Relaxed structures from a DFT study of interstitial Cl in amorphous In-Ga-Zn oxide (In:Ga:Zn = 2:2:1)

They can include metastable forms and reference structures, such as a clean host or a free molecule. Learned potentials proposed many of the starting structures, and made any amorphous part.

A periodic cell (ClGa28In28O98Zn14, charge -1), relaxed in r2SCAN:
169
Lattice="12.9777 0 0 0 12.9777 0 0 0 12.9777" pbc="T T T"
O 5.249 5.694 0.104
O 7.766 7.854 0.082
Ga 9.237 10.754 0.083
Ga 6.173 11.086 0.239
Zn 4.896 3.693 0.394
Zn 2.126 2.431 0.535
In 10.861 5.165 0.537
In 3.34 6.537 0.468
O 5.971 12.886 0.471
O 9.48 3.655 0.638
Ga 9.589 7.87 0.647
In 12.645 10.109 0.655
O 1.833 9.94 0.876
O 3.231 0.935 1.041
O 10.262 9.559 1.126
O 4.675 10.227 1.057
O 12.713 12.317 1.087
O 9.066 0.772 1.153
O 7.737 10.794 1.193
In 6.586 6.733 1.466
Ga 0.497 6.822 1.556
O 9.587 6.383 1.7
O 12.488 5.298 1.806
O 12.552 8.351 1.86
O 4.672 7.443 2.074
In 7.271 0.157 2.176
O 1.65 3.215 2.243
O 4.637 3.558 2.321
O 2.158 6.403 2.253
In 9.559 2.475 2.379
O 7.154 5.012 2.463
O 11.655 2.568 2.562
Ga 4.723 9.208 2.629
Zn 3.821 0.23 2.656
Ga 2.02 10.32 2.703
Ga 0.009 3.847 2.772
O 7.499 2.141 2.966
Zn 8.029 9.774 2.967
O 0.249 10.593 3.025
Ga 12.567 12.355 2.954
Ga 6.31 3.558 3.099
O 7.546 7.715 3.083
Ga 3.117 3.307 3.346
O 5.566 0.034 3.409
In 11.407 9.404 3.463
O 10.965 11.643 3.469
O 2.829 11.756 3.519
In 8.801 5.889 3.567
O 3.101 9.088 3.56
O 8.073 11.836 3.725
O 6.005 9.758 3.761
In 3.238 6.743 3.936
O 0.188 0.631 4.126
O 9.366 3.89 4.119
O 3.388 1.669 4.194
Cl 11.252 6.55 4.19
O 9.492 9.329 4.16
O 9.848 1.194 4.402
O 12.951 3.919 4.614
O 2.927 4.588 4.638
Ga 9.653 12.323 4.554
In 11.74 2.056 4.681
Zn 6.51 11.415 4.826
O 6.072 3.356 4.943
Zn 1.782 1.024 5.107
O 4.994 6.674 5.07
In 6.716 7.954 5.075
In 5.269 1.217 5.16
In 8.276 2.48 5.252
O 12.253 8.878 5.321
In 3.457 11.072 5.41
O 8.051 6.329 5.476
O 2.286 7.282 5.701
O 7.228 0.85 5.892
Zn 5.328 4.912 5.931
Ga 0.937 8.45 5.983
Zn 9.221 9.885 5.992
O 5.181 12.132 6.033
O 7.26 9.768 6.097
Ga 12.273 4.566 6.255
O 1.649 10.098 6.317
O 9.721 11.728 6.304
Ga 2.329 4.031 6.369
O 2.28 12.616 6.392
Ga 11.402 7.539 6.463
O 11.604 2.876 6.588
O 1.728 2.283 6.693
O 4.208 9.566 6.678
Zn 3.969 7.498 6.767
In 8.875 5.166 6.947
O 10.967 5.729 6.914
O 12.035 12.914 7.005
O 0.887 4.951 7.128
O 10.015 8.527 7.136
O 8.762 3.156 7.186
O 3.879 4.469 7.233
In 0.574 11.642 7.231
O 4.835 1.591 7.307
O 5.87 7.649 7.405
O 0.029 7.696 7.439
O 6.5 4.829 7.641
In 6.569 0.334 7.794
In 6.04 9.756 7.812
Ga 10.34 12.591 7.912
In 2.984 0.922 7.989
In 12.577 1.791 8.049
In 2.813 9.781 8.284
O 8.546 0.016 8.52
In 5.228 3.331 8.506
In 1.17 6.408 8.627
Ga 6.497 6.413 8.56
O 8.385 6.424 8.598
O 2.917 7.608 8.626
Ga 9.173 8.153 8.667
O 1.139 0.55 8.996
O 10.769 1.181 8.955
O 0.966 10.497 8.968
O 6.306 11.58 8.955
O 3.4 11.949 8.968
In 8.961 2.238 9.1
O 7.803 9.295 9.127
O 6.758 1.987 9.298
O 10.473 11.206 9.293
O 4.562 9.615 9.483
O 3.186 2.497 9.651
O 12.916 3.025 9.711
In 8.335 11.344 9.902
O 10.115 3.889 9.96
O 10.087 7.526 10.094
O 4.942 4.608 10.158
Zn 4.124 7.844 10.215
Ga 4.816 11.391 10.223
O 1.923 5.209 10.289
Zn 9.43 5.653 10.253
O 12.858 6.832 10.297
O 6.05 7.153 10.261
In 1.709 11.924 10.311
Zn 1.425 2.039 10.39
Ga 3.289 4.047 10.687
O 4.901 0.186 10.918
Ga 11.508 3.079 10.876
Ga 11.383 11.147 10.865
Ga 11.584 7.887 11.061
In 7.229 8.684 11.204
O 8.66 2.073 11.339
O 12.9 12.113 11.284
In 6.655 1.135 11.387
Zn 6.142 5.476 11.372
O 8.022 5.172 11.522
Ga 0.555 5.57 11.481
O 8.934 9.891 11.462
O 6.014 10.391 11.544
O 12.069 9.576 11.624
O 3.239 11.253 11.64
O 8.099 12.559 11.597
O 11.242 1.567 12.034
O 12.194 4.415 12.025
O 3.629 8.137 12.075
O 1.149 1.459 12.18
Ga 9.552 0.671 12.333
Ga 8.163 3.56 12.359
O 10.512 11.93 12.376
O 3.139 3.874 12.529
Zn 4.045 0.138 12.602
Ga 12.643 0.457 12.579
O 6.452 2.87 12.632
O 10.915 7.065 12.567
O 1.255 6.582 12.839
Ga 3.324 9.804 12.765

A periodic cell (ClGa28In28O98Zn14, charge -1), relaxed in HSE06:
169
Lattice="12.9777 0 0 0 12.9777 0 0 0 12.9777" pbc="T T T"
O 5.22 5.697 0.097
O 7.762 7.836 0.064
Ga 9.246 10.727 0.077
Ga 6.188 11.088 0.24
Zn 4.888 3.69 0.386
Zn 2.127 2.381 0.543
In 10.876 5.167 0.548
In 3.363 6.607 0.494
O 5.983 12.876 0.5
O 9.49 3.665 0.621
Ga 9.581 7.85 0.637
In 12.656 10.099 0.657
O 1.834 9.965 0.889
O 9.057 0.79 1.148
O 3.208 0.875 1.066
O 10.261 9.532 1.108
O 4.677 10.242 1.057
O 12.686 12.287 1.084
O 7.749 10.775 1.176
In 6.592 6.732 1.452
Ga 0.517 6.825 1.564
O 9.581 6.367 1.688
O 12.499 5.31 1.811
O 12.575 8.361 1.864
O 4.708 7.465 2.046
In 7.272 0.18 2.178
O 1.651 3.213 2.245
O 4.642 3.541 2.318
O 2.181 6.435 2.263
In 9.553 2.49 2.362
O 7.14 5.02 2.451
O 11.642 2.591 2.56
Ga 4.728 9.218 2.622
Zn 3.825 0.217 2.689
Ga 2.025 10.307 2.725
Ga 0.013 3.851 2.769
O 7.503 2.152 2.95
Zn 8.043 9.779 2.957
Ga 12.57 12.349 2.957
Ga 6.312 3.56 3.091
O 7.552 7.707 3.074
O 0.261 10.596 3.05
Ga 3.121 3.31 3.343
O 5.583 0.059 3.429
O 3.105 9.051 3.526
In 11.429 9.404 3.481
O 10.978 11.642 3.479
In 8.788 5.883 3.552
O 2.864 11.716 3.557
O 6.019 9.76 3.741
O 8.077 11.856 3.708
In 3.226 6.753 3.96
O 0.185 0.648 4.109
O 9.344 3.887 4.092
O 9.512 9.351 4.144
O 3.396 1.677 4.2
Cl 11.201 6.568 4.178
O 9.855 1.2 4.409
Ga 9.655 12.326 4.544
O 12.926 3.933 4.605
O 2.919 4.598 4.626
In 11.736 2.068 4.661
Zn 6.486 11.433 4.779
O 6.079 3.367 4.931
In 6.72 7.954 5.046
Zn 1.776 1.043 5.114
O 4.995 6.698 5.061
In 5.274 1.242 5.17
In 8.287 2.491 5.248
O 12.276 8.835 5.313
O 8.028 6.311 5.461
In 3.451 11.112 5.468
O 2.294 7.307 5.715
O 7.221 0.895 5.904
Zn 5.364 4.937 5.926
Ga 0.944 8.463 6.022
Zn 9.211 9.872 5.981
O 5.195 12.151 6.03
O 7.249 9.731 6.094
Ga 12.301 4.547 6.271
O 9.707 11.721 6.287
Ga 2.356 4.041 6.369
O 1.642 10.112 6.357
O 2.269 12.635 6.41
Ga 11.41 7.528 6.464
O 11.657 2.848 6.58
O 1.769 2.3 6.679
O 4.199 9.597 6.705
Zn 3.966 7.522 6.779
In 8.884 5.192 6.936
O 10.981 5.715 6.888
O 12.024 12.868 7.044
O 0.911 4.962 7.131
O 10.019 8.514 7.131
O 8.786 3.189 7.168
O 3.912 4.471 7.214
O 4.837 1.59 7.32
In 0.597 11.662 7.287
O 5.845 7.653 7.428
O 0.027 7.686 7.454
O 6.515 4.844 7.651
In 6.563 0.324 7.783
In 6.044 9.75 7.811
Ga 10.309 12.558 7.906
In 2.974 0.952 7.997
In 12.523 1.749 8.077
In 2.817 9.786 8.312
In 5.253 3.339 8.481
O 8.52 12.959 8.507
In 1.173 6.409 8.644
Ga 6.508 6.428 8.563
O 8.393 6.44 8.586
O 2.9 7.622 8.646
Ga 9.184 8.167 8.672
O 10.713 1.162 8.929
O 6.292 11.573 8.942
O 1.119 0.533 8.979
O 0.987 10.499 8.998
O 3.389 11.974 8.985
In 8.953 2.252 9.079
O 7.801 9.289 9.131
O 6.776 1.992 9.272
O 10.451 11.195 9.304
O 4.559 9.63 9.49
O 3.149 2.473 9.636
O 12.877 2.984 9.717
In 8.317 11.347 9.908
O 10.109 3.884 9.966
O 4.939 4.568 10.147
O 10.119 7.519 10.071
Zn 9.419 5.654 10.248
Zn 4.125 7.864 10.226
Ga 4.814 11.409 10.219
O 1.918 5.178 10.288
O 12.89 6.84 10.325
O 6.047 7.151 10.267
In 1.708 11.934 10.325
Zn 1.397 2.025 10.397
Ga 3.288 4.01 10.672
O 4.925 0.187 10.94
Ga 11.492 3.082 10.898
Ga 11.369 11.136 10.868
Ga 11.592 7.877 11.067
In 7.212 8.691 11.206
O 8.661 2.078 11.327
O 12.886 12.102 11.272
In 6.662 1.161 11.355
Zn 6.122 5.462 11.366
O 8.006 5.164 11.504
Ga 0.575 5.563 11.495
O 8.909 9.893 11.454
O 6.009 10.391 11.549
O 12.055 9.571 11.64
O 3.233 11.274 11.643
O 8.08 12.579 11.578
O 11.229 1.554 12.034
O 12.197 4.422 12.027
O 3.608 8.173 12.082
O 1.128 1.424 12.183
Ga 9.533 0.669 12.328
Ga 8.17 3.562 12.346
O 10.488 11.926 12.363
O 3.151 3.763 12.491
Zn 4.074 0.124 12.631
Ga 12.621 0.432 12.575
O 6.457 2.877 12.611
O 10.903 7.048 12.557
Ga 3.321 9.838 12.775
O 1.288 6.553 12.858
